Relaxed point defects in IrZn15 (P-6m2)

Each is one defect in a periodic cell, named by the atoms that it adds and removes. Nearby atoms may have rearranged, and its site needn't be the most stable one. Unless it was free, the lattice is the bulk crystal's, which may come from another functional.

One interstitial Si atom (Ir4SiZn60), relaxed in r2SCAN with the lattice free:
65
Lattice="0.0157 0.0248 -10.1411 -5.2013 -9.0138 0.0381 -5.2223 9.0262 -0.0221" pbc="T T T"
Zn -6.527 -2.182 -10.112
Zn -3.87 -2.185 -10.052
Zn -5.2 4.547 -10.145
Ir -2.586 -4.452 -10.049
Si -5.097 -7.671 -8.485
Zn -2.472 3.017 -8.057
Zn -8.064 2.919 -8.025
Zn -3.879 5.438 -7.96
Zn -5.062 7.814 -8.017
Zn -6.517 -3.686 -7.919
Zn -6.516 0.726 -7.942
Zn -3.912 0.806 -7.918
Zn -3.908 -3.732 -7.806
Zn -5.228 -1.467 -7.786
Zn -6.494 5.386 -7.847
Zn -5.236 3.108 -7.746
Zn -2.589 -1.422 -7.566
Zn -7.717 -1.577 -6.94
Zn -5.272 -5.736 -6.846
Zn -8.781 0.726 -6.754
Zn -1.557 0.81 -6.827
Zn -7.719 -4.377 -5.558
Zn -6.61 2.311 -5.634
Zn -5.177 4.59 -5.556
Zn -3.867 2.304 -5.55
Zn -6.449 6.839 -5.482
Zn -3.917 -2.251 -5.42
Zn -5.247 0.034 -5.415
Zn -3.854 -6.655 -4.738
Zn -6.419 -2.211 -4.653
Zn -0.012 -0.001 -4.747
Zn -2.767 0.09 -4.727
Zn -1.377 2.375 -4.715
Zn -7.675 4.633 -4.699
Zn -3.943 6.688 -4.74
Zn -5.136 -4.364 -4.638
Zn -7.686 0.068 -4.598
Zn -5.231 3.03 -3.297
Zn -2.617 -1.722 -3.056
Zn -5.219 -5.985 -2.567
Zn -7.812 -1.514 -2.534
Zn -1.372 0.688 -2.497
Zn -9.109 0.775 -2.491
Zn -7.709 3.041 -2.459
Zn -2.732 3.023 -2.485
Zn -5.284 7.453 -2.52
Zn -6.445 0.833 -2.356
Zn -3.968 5.209 -2.385
Zn -6.514 -3.743 -2.322
Zn -3.935 0.771 -2.349
Zn -6.511 5.233 -2.251
Zn -3.868 -3.749 -2.182
Zn -5.137 -1.508 -2.24
Zn -3.875 -6.686 -0.358
Zn -1.337 2.296 -0.371
Ir -5.209 -8.995 -0.278
Ir -7.81 -4.485 -0.065
Zn -9.109 -2.209 -0.11
Zn -7.835 0.019 -0.147
Ir -5.224 0.025 -0.052
Zn -5.213 -4.514 0.017
Zn -1.32 -2.202 -0.023
Zn -2.596 0.011 -0.032
Zn -6.51 2.296 -0.002
Zn -3.94 2.291 -0.043
